Relaxed surfaces of NiBe2Cu2 (I4/mmm)

Miller indices refer to the conventional cell with roughly a = 2.6 Å, c = 14.4 Å. A slab's termination, or an adsorbate's site, needn't be the most stable one. Unless it was free, the lattice is the bulk crystal's, which may come from another functional.

A (001) slab with H added as an adsorbate (Be32Cu32HNi16), relaxed in r2SCAN with the first 40 atoms held:
81
Lattice="5.2755 5.2755 0 -5.2755 5.2755 0 0 0 26.2065" pbc="T T F"
Cu 0 0 5.725
Cu -2.638 2.638 5.725
Cu 0 2.638 5.725
Cu 2.638 2.638 5.725
Cu -2.638 5.275 5.725
Cu 0 5.275 5.725
Cu 2.638 5.275 5.725
Cu 0 7.913 5.725
Be -1.319 1.319 7.074
Be 1.319 1.319 7.074
Be -3.957 3.957 7.074
Be -1.319 3.957 7.074
Be 1.319 3.957 7.074
Be 3.957 3.957 7.074
Be -1.319 6.594 7.074
Be 1.319 6.594 7.074
Ni 0 0 8.382
Ni -2.638 2.638 8.382
Ni 0 2.638 8.382
Ni 2.638 2.638 8.382
Ni -2.638 5.275 8.382
Ni 0 5.275 8.382
Ni 2.638 5.275 8.382
Ni 0 7.913 8.382
Be -1.319 1.319 9.602
Be 1.319 1.319 9.602
Be -3.957 3.957 9.602
Be -1.319 3.957 9.602
Be 1.319 3.957 9.602
Be 3.957 3.957 9.602
Be -1.319 6.594 9.602
Be 1.319 6.594 9.602
Cu 0 0 10.997
Cu -2.638 2.638 10.997
Cu 0 2.638 10.997
Cu 2.638 2.638 10.997
Cu -2.638 5.275 10.997
Cu 0 5.275 10.997
Cu 2.638 5.275 10.997
Cu 0 7.913 10.997
Cu -1.319 1.319 12.709
Cu 1.319 1.319 12.709
Cu -3.957 3.957 12.709
Cu -1.32 3.955 12.699
Cu 1.32 3.955 12.699
Cu 3.957 3.957 12.709
Cu -1.32 6.596 12.699
Cu 1.32 6.596 12.699
Be 0 0 14.1
Be -2.638 2.638 14.1
Be 0 2.634 14.096
Be 2.638 2.638 14.1
Be -2.642 5.275 14.096
Be 0 5.275 14.089
Be 2.642 5.275 14.096
Be 0 7.917 14.096
Ni -1.319 1.319 15.335
Ni 1.319 1.319 15.335
Ni -3.957 3.957 15.335
Ni -1.318 3.957 15.302
Ni 1.318 3.957 15.302
Ni 3.957 3.957 15.335
Ni -1.318 6.594 15.302
Ni 1.318 6.594 15.302
Be 0 0 16.595
Be -2.638 2.638 16.622
Be 2.638 2.638 16.622
Be 0 2.664 16.604
Be -2.611 5.275 16.604
Be 0 5.275 16.601
Be 2.611 5.275 16.604
Be 0 7.887 16.604
Cu -1.333 1.333 17.962
Cu 1.333 1.333 17.962
Cu -3.943 3.943 17.962
Cu 3.943 3.943 17.962
Cu -1.315 3.961 17.97
Cu 1.315 3.961 17.97
Cu -1.315 6.59 17.97
Cu 1.315 6.59 17.97
H 0 0 18.361

A (001) slab with H added as an adsorbate (Be32Cu32HNi16), relaxed in r2SCAN with the first 40 atoms held:
81
Lattice="5.2755 5.2755 0 -5.2755 5.2755 0 0 0 26.2065" pbc="T T F"
Cu 0 0 5.725
Cu -2.638 2.638 5.725
Cu 0 2.638 5.725
Cu 2.638 2.638 5.725
Cu -2.638 5.275 5.725
Cu 0 5.275 5.725
Cu 2.638 5.275 5.725
Cu 0 7.913 5.725
Be -1.319 1.319 7.074
Be 1.319 1.319 7.074
Be -3.957 3.957 7.074
Be -1.319 3.957 7.074
Be 1.319 3.957 7.074
Be 3.957 3.957 7.074
Be -1.319 6.594 7.074
Be 1.319 6.594 7.074
Ni 0 0 8.382
Ni -2.638 2.638 8.382
Ni 0 2.638 8.382
Ni 2.638 2.638 8.382
Ni -2.638 5.275 8.382
Ni 0 5.275 8.382
Ni 2.638 5.275 8.382
Ni 0 7.913 8.382
Be -1.319 1.319 9.602
Be 1.319 1.319 9.602
Be -3.957 3.957 9.602
Be -1.319 3.957 9.602
Be 1.319 3.957 9.602
Be 3.957 3.957 9.602
Be -1.319 6.594 9.602
Be 1.319 6.594 9.602
Cu 0 0 10.997
Cu -2.638 2.638 10.997
Cu 0 2.638 10.997
Cu 2.638 2.638 10.997
Cu -2.638 5.275 10.997
Cu 0 5.275 10.997
Cu 2.638 5.275 10.997
Cu 0 7.913 10.997
Cu -1.313 1.319 12.715
Cu 1.313 1.319 12.715
Cu -3.954 3.956 12.704
Cu -1.322 3.958 12.704
Cu 1.322 3.958 12.704
Cu 3.954 3.956 12.704
Cu -1.32 6.595 12.701
Cu 1.32 6.595 12.701
Be -2.629 2.63 14.098
Be 2.629 2.63 14.098
Be 0 2.651 14.103
Be -2.647 5.286 14.098
Be 0 5.273 14.094
Be 2.647 5.286 14.098
Be 0 7.918 14.093
Be 0 10.54 14.102
Ni -1.305 1.32 15.35
Ni 1.305 1.32 15.35
Ni -3.946 3.945 15.316
Ni 3.946 3.945 15.316
Ni -1.33 3.971 15.318
Ni 1.33 3.971 15.318
Ni -1.316 6.595 15.306
Ni 1.316 6.595 15.306
Be 0 2.689 16.57
Be -2.649 5.302 16.63
Be 0 5.292 16.62
Be 2.649 5.302 16.63
Be -2.645 7.89 16.628
Be 0 7.9 16.619
Be 2.645 7.89 16.628
Be 0 10.502 16.574
Cu -1.258 1.323 17.986
Cu 1.258 1.323 17.986
Cu -1.337 3.991 17.959
Cu 1.337 3.991 17.959
Cu -1.321 6.596 17.983
Cu 1.321 6.596 17.983
Cu -1.333 9.202 17.96
Cu 1.333 9.202 17.96
H 0 1.385 19.032

A (001) slab with H added as an adsorbate (Be32Cu32HNi16), relaxed in r2SCAN with the first 40 atoms held:
81
Lattice="5.2755 5.2755 0 -5.2755 5.2755 0 0 0 26.2065" pbc="T T F"
Cu 0 0 5.725
Cu -2.638 2.638 5.725
Cu 0 2.638 5.725
Cu 2.638 2.638 5.725
Cu -2.638 5.275 5.725
Cu 0 5.275 5.725
Cu 2.638 5.275 5.725
Cu 0 7.913 5.725
Be -1.319 1.319 7.074
Be 1.319 1.319 7.074
Be -3.957 3.957 7.074
Be -1.319 3.957 7.074
Be 1.319 3.957 7.074
Be 3.957 3.957 7.074
Be -1.319 6.594 7.074
Be 1.319 6.594 7.074
Ni 0 0 8.382
Ni -2.638 2.638 8.382
Ni 0 2.638 8.382
Ni 2.638 2.638 8.382
Ni -2.638 5.275 8.382
Ni 0 5.275 8.382
Ni 2.638 5.275 8.382
Ni 0 7.913 8.382
Be -1.319 1.319 9.602
Be 1.319 1.319 9.602
Be -3.957 3.957 9.602
Be -1.319 3.957 9.602
Be 1.319 3.957 9.602
Be 3.957 3.957 9.602
Be -1.319 6.594 9.602
Be 1.319 6.594 9.602
Cu 0 0 10.997
Cu -2.638 2.638 10.997
Cu 0 2.638 10.997
Cu 2.638 2.638 10.997
Cu -2.638 5.275 10.997
Cu 0 5.275 10.997
Cu 2.638 5.275 10.997
Cu 0 7.913 10.997
Cu -1.319 1.319 12.707
Cu 1.319 1.319 12.727
Cu -3.957 3.957 12.707
Cu -1.319 3.957 12.704
Cu 1.319 3.956 12.707
Cu 3.957 3.957 12.704
Cu -1.319 6.594 12.707
Cu 1.319 6.594 12.703
Be 0.006 0.006 14.102
Be 0.006 2.631 14.102
Be 2.631 2.631 14.102
Be -2.644 5.282 14.102
Be 0.003 5.279 14.098
Be 2.635 5.279 14.098
Be 0.003 7.91 14.098
Be 2.635 7.91 14.098
Ni -1.319 3.957 15.3
Ni 1.319 3.965 15.325
Ni 3.957 3.957 15.3
Ni -1.311 6.594 15.325
Ni 1.319 6.594 15.322
Ni 3.949 6.594 15.325
Ni 1.319 9.224 15.325
Ni 1.319 1.319 15.378
Be -0.023 2.661 16.587
Be 2.661 2.661 16.587
Be -2.615 5.252 16.587
Be 0.003 5.279 16.64
Be 2.634 5.279 16.64
Be 5.252 5.252 16.587
Be 0.003 7.91 16.64
Be 2.634 7.91 16.64
Cu 1.319 1.319 17.91
Cu -1.305 1.319 17.979
Cu 1.319 3.943 17.979
Cu -3.957 3.97 17.979
Cu -1.319 3.957 17.962
Cu 3.957 3.957 17.962
Cu -1.332 6.594 17.979
Cu 1.319 6.594 17.993
H 1.319 1.319 19.407

A (001) slab with CH3 added as an adsorbate (Be32CCu32H3Ni16), relaxed in r2SCAN with the first 40 atoms held:
84
Lattice="5.2755 5.2755 0 -5.2755 5.2755 0 0 0 26.2065" pbc="T T F"
Cu 0 0 5.725
Cu -2.638 2.638 5.725
Cu 0 2.638 5.725
Cu 2.638 2.638 5.725
Cu -2.638 5.275 5.725
Cu 0 5.275 5.725
Cu 2.638 5.275 5.725
Cu 0 7.913 5.725
Be -1.319 1.319 7.074
Be 1.319 1.319 7.074
Be -3.957 3.957 7.074
Be -1.319 3.957 7.074
Be 1.319 3.957 7.074
Be 3.957 3.957 7.074
Be -1.319 6.594 7.074
Be 1.319 6.594 7.074
Ni 0 0 8.382
Ni -2.638 2.638 8.382
Ni 0 2.638 8.382
Ni 2.638 2.638 8.382
Ni -2.638 5.275 8.382
Ni 0 5.275 8.382
Ni 2.638 5.275 8.382
Ni 0 7.913 8.382
Be -1.319 1.319 9.602
Be 1.319 1.319 9.602
Be -3.957 3.957 9.602
Be -1.319 3.957 9.602
Be 1.319 3.957 9.602
Be 3.957 3.957 9.602
Be -1.319 6.594 9.602
Be 1.319 6.594 9.602
Cu 0 0 10.997
Cu -2.638 2.638 10.997
Cu 0 2.638 10.997
Cu 2.638 2.638 10.997
Cu -2.638 5.275 10.997
Cu 0 5.275 10.997
Cu 2.638 5.275 10.997
Cu 0 7.913 10.997
Cu 1.319 1.329 12.71
Cu 1.318 3.948 12.712
Cu -3.957 3.961 12.699
Cu -1.321 3.962 12.7
Cu 3.958 3.962 12.7
Cu -1.317 6.592 12.699
Cu 1.319 6.596 12.699
Cu 3.955 6.592 12.699
Be 0.008 0.014 14.096
Be -2.634 2.643 14.091
Be -0.021 2.641 14.098
Be -2.647 5.289 14.096
Be 0.012 5.265 14.094
Be 2.625 5.265 14.094
Be -2.618 7.917 14.098
Be -0.005 7.919 14.09
Ni 1.318 1.343 15.343
Ni 1.318 3.937 15.348
Ni -3.957 3.963 15.299
Ni -1.332 3.973 15.316
Ni 3.969 3.973 15.316
Ni -1.303 6.584 15.306
Ni 1.318 6.6 15.297
Ni 3.94 6.584 15.307
Be -0.053 2.633 16.567
Be -5.235 5.307 16.62
Be -2.68 5.307 16.62
Be 0.044 5.259 16.612
Be 2.592 5.259 16.611
Be -2.586 7.909 16.566
Be 0.022 7.918 16.599
Be 2.614 7.918 16.599
Cu -1.375 3.983 17.925
Cu -1.26 6.574 17.925
Cu 3.895 6.574 17.925
Cu -1.265 9.259 17.925
Cu 1.32 1.405 18.012
Cu 1.32 3.862 18.001
Cu -3.957 3.96 17.973
Cu 1.318 6.605 17.972
C 1.317 2.743 19.743
H 1.307 1.672 20.02
H 0.423 3.166 20.2
H 2.214 3.154 20.207
